Relaxed crystal structures

LiAg2Zn (Fm-3m), relaxed in r2SCAN:
{"group": "Fm-3m", "cell": {"a": 6.259}, "sites": [["Li", "4a", 0, 0, 0], ["Zn", "4b", 0.5, 0.5, 0.5], ["Ag", "8c", 0.25, 0.25, 0.25]]}

Pd2Ag3Zn (P4/mmm), relaxed in r2SCAN:
{"group": "P4/mmm", "cell": {"a": 2.931, "c": 11.008}, "sites": [["Zn", "1a", 0, 0, 0], ["Pd", "2h", 0.5, 0.5, 0.1414], ["Ag", "2g", 0, 0, 0.3179], ["Ag", "1d", 0.5, 0.5, 0.5]]}

Pd2AgZn (P4/mmm), relaxed in r2SCAN:
{"group": "P4/mmm", "cell": {"a": 2.959, "c": 6.863}, "sites": [["Zn", "1a", 0, 0, 0], ["Pd", "2h", 0.5, 0.5, 0.2223], ["Ag", "1b", 0, 0, 0.5]]}

YPd5Zn2 (I4/mmm), relaxed in r2SCAN:
{"group": "I4/mmm", "cell": {"a": 4.135, "c": 14.657}, "sites": [["Y", "2a", 0, 0, 0], ["Pd", "2b", 0, 0, 0.5], ["Pd", "8g", 0, 0.5, 0.1414], ["Zn", "4e", 0, 0, 0.252]]}

Pt2AgZn (P4/mmm), relaxed in r2SCAN:
{"group": "P4/mmm", "cell": {"a": 2.837, "c": 7.539}, "sites": [["Zn", "1a", 0, 0, 0], ["Pt", "2h", 0.5, 0.5, 0.226], ["Ag", "1b", 0, 0, 0.5]]}

Pd2Ag2Zn (I4/mmm), relaxed in r2SCAN:
{"group": "I4/mmm", "cell": {"a": 2.939, "c": 17.914}, "sites": [["Zn", "2a", 0, 0, 0], ["Pd", "4e", 0, 0, 0.4136], ["Ag", "4e", 0, 0, 0.1944]]}

Pd3Ag2Zn (P4/mmm), relaxed in r2SCAN:
{"group": "P4/mmm", "cell": {"a": 2.919, "c": 10.815}, "sites": [["Zn", "1a", 0, 0, 0], ["Pd", "2h", 0.5, 0.5, 0.1444], ["Ag", "2g", 0, 0, 0.325], ["Pd", "1d", 0.5, 0.5, 0.5]]}

Pd4Ag3Zn (P4/mmm), relaxed in r2SCAN:
{"group": "P4/mmm", "cell": {"a": 2.9, "c": 14.785}, "sites": [["Zn", "1a", 0, 0, 0], ["Pd", "2h", 0.5, 0.5, 0.1065], ["Ag", "2g", 0, 0, 0.2398], ["Pd", "2h", 0.5, 0.5, 0.3694], ["Ag", "1b", 0, 0, 0.5]]}

Pd4Ag3Zn (R-3m), relaxed in PBEsol:
{"group": "R-3m", "cell": {"a": 2.805, "c": 53.241}, "sites": [["Zn", "3a", 0, 0, 0], ["Pd", "6c", 0, 0, 0.1238], ["Ag", "6c", 0, 0, 0.2523], ["Pd", "6c", 0, 0, 0.3709], ["Ag", "3b", 0, 0, 0.5]]}

Pd6Ag5Zn (P4/mmm), relaxed in r2SCAN:
{"group": "P4/mmm", "cell": {"a": 2.864, "c": 22.958}, "sites": [["Zn", "1a", 0, 0, 0], ["Pd", "2h", 0.5, 0.5, 0.0702], ["Ag", "2g", 0, 0, 0.1574], ["Pd", "2h", 0.5, 0.5, 0.2427], ["Ag", "2g", 0, 0, 0.3285], ["Pd", "2h", 0.5, 0.5, 0.4142], ["Ag", "1b", 0, 0, 0.5]]}

Pd6Ag5Zn (P2/m), relaxed in r2SCAN:
{"group": "P2/m", "cell": {"a": 5.71, "b": 2.859, "c": 23.043, "beta": 89.88}, "sites": [["Zn", "1a", 0, 0, 0], ["Zn", "1d", 0.5, 0, 0], ["Pd", "2n", 0.2521, 0.5, 0.0708], ["Pd", "2n", 0.7466, 0.5, 0.0699], ["Pd", "2m", 0.5019, 0, 0.1561], ["Ag", "2m", -0.0043, 0, 0.1554], ["Pd", "2n", 0.7495, 0.5, 0.2418], ["Ag", "2n", 0.2491, 0.5, 0.2407], ["Pd", "2m", 0.0008, 0, 0.3267], ["Ag", "2m", 0.4989, 0, 0.327], ["Pd", "2n", 0.2482, 0.5, 0.4127], ["Ag", "2n", 0.753, 0.5, 0.4121], ["Ag", "1c", 0, 0, 0.5], ["Ag", "1g", 0.5, 0, 0.5]]}

Pd6Ag5Zn (Immm), relaxed in r2SCAN:
{"group": "Immm", "cell": {"a": 13.174, "b": 4.416, "c": 6.516}, "sites": [["Zn", "2a", 0, 0, 0], ["Ag", "4e", 0.3376, 0, 0], ["Ag", "4f", 0.1785, 0.5, 0], ["Ag", "2c", 0.5, 0.5, 0], ["Pd", "8m", 0.159, 0, 0.2354], ["Pd", "4j", 0.5, 0, 0.2754]]}
